Relaxed point defects in CdFe2P2O9 (Pnma)

Each is one defect in a periodic cell, named by the atoms that it adds and removes. Nearby atoms may have rearranged, and its site needn't be the most stable one. Unless it was free, the lattice is the bulk crystal's, which may come from another functional.

One O vacancy (Cd8Fe16O71P16), relaxed in r2SCAN+U:
111
Lattice="0 6.3235 -7.2572 0 -6.3235 -7.2572 -14.3736 0 -14.5144" pbc="T T T"
Fe -12.613 1.554 -24.714
O -12.435 -0.414 -24.502
P -13.373 -1.621 -24.438
O -10.863 1.576 -23.312
O -14.03 -1.703 -23.042
O -14.078 4.8 -23.019
O -13.635 -4.747 -22.708
O -10.565 -1.598 -22.15
O -12.459 -0.28 -21.055
O -12.521 3.466 -21.119
O -12.468 -2.839 -20.975
P -11.579 -1.563 -20.992
O -9.093 0.369 -20.942
Cd -11.138 1.584 -20.94
P -8.158 1.578 -20.823
Fe -8.856 -1.584 -20.697
O -10.746 4.679 -19.752
O -10.702 -1.546 -19.719
O -7.546 1.58 -19.393
O -7.958 -1.591 -19.039
O -5.33 -0.271 -18.907
O -10.793 -4.748 -18.524
O -10.953 1.556 -18.525
O -14.241 1.54 -18.2
Fe -7.204 -3.158 -18.094
Fe -7.209 0.006 -18.113
Fe -7.203 3.157 -18.118
P -9.916 -4.748 -17.253
Cd -10.375 -1.609 -17.317
O -12.434 -0.388 -17.271
O -9.083 0.301 -17.336
P -9.969 1.573 -17.343
O -9.091 2.852 -17.348
O -12.419 3.509 -17.347
Cd -10.366 4.759 -17.287
O -9.025 -3.467 -17.237
O -12.474 -2.793 -17.232
P -13.394 -1.579 -17.173
O -6.48 1.589 -17.175
Fe -12.679 1.571 -17.09
O -6.872 -1.568 -16.83
O -10.87 1.577 -16.087
Fe -5.469 1.584 -15.59
O -5.212 -2.777 -15.396
P -6.169 -1.579 -15.441
Cd -3.185 -1.569 -15.382
O -5.225 -0.375 -15.374
P -2.772 1.566 -15.371
O -5.178 3.539 -15.385
O -1.876 0.297 -15.317
O -10.585 -1.576 -14.925
O -7.042 -4.738 -14.561
O -7.042 1.574 -14.5
O -7.212 -1.595 -14.37
O -7.179 4.746 -14.391
O -3.771 1.58 -14.199
P -11.602 -1.59 -13.777
O -12.478 -0.306 -13.756
O -9.108 -3.546 -13.679
O -9.126 0.371 -13.67
Cd -11.169 1.594 -13.715
O -9.117 2.783 -13.678
O -0.807 -1.452 -13.512
P -8.183 1.575 -13.534
Fe -8.884 -1.587 -13.422
O -3.557 -1.608 -12.979
O -7.589 1.579 -12.096
O -1.89 -3.539 -11.856
Fe -1.769 -1.556 -11.858
Cd -3.959 -4.743 -11.773
O -7.986 -1.577 -11.766
O -2.051 0.383 -11.75
O -5.33 -2.885 -11.69
P -4.447 -1.61 -11.721
O -5.328 -0.334 -11.683
Cd -4.093 1.583 -11.742
P -1.092 1.582 -11.748
O -2.053 2.776 -11.735
P -4.445 4.779 -11.673
O -5.321 3.501 -11.624
O -0.091 -1.572 -10.956
Fe -7.199 -0.007 -10.841
O -3.429 -1.629 -10.555
O -0.151 1.575 -10.576
O -3.413 4.815 -10.526
O -9.023 0.297 -9.978
O -6.384 1.573 -9.964
O -6.822 -1.589 -9.589
O -3.656 -4.788 -9.38
O -3.611 1.622 -9.334
Fe -5.43 1.582 -8.34
P -6.122 -1.58 -8.195
O -1.874 -3.502 -8.118
O -5.171 -0.378 -8.132
O -1.841 0.323 -8.071
P -2.719 1.593 -8.078
O -1.82 2.876 -8.062
Cd -3.106 -1.593 -7.999
Fe 0.001 -6.227 -7.236
Fe -0.003 -3.179 -7.227
Fe -0.038 -0.147 -7.176
Fe -0.113 3.418 -7.128
O -3.719 1.61 -6.906
O -0.88 -1.769 -6.326
O -0.219 1.691 -6.145
O -0.301 -4.743 -5.849
O -3.584 -1.555 -5.69
Fe -1.74 -1.6 -4.689
O -1.876 0.393 -4.717
P -0.929 1.596 -4.738
O -0.11 -1.577 -3.685
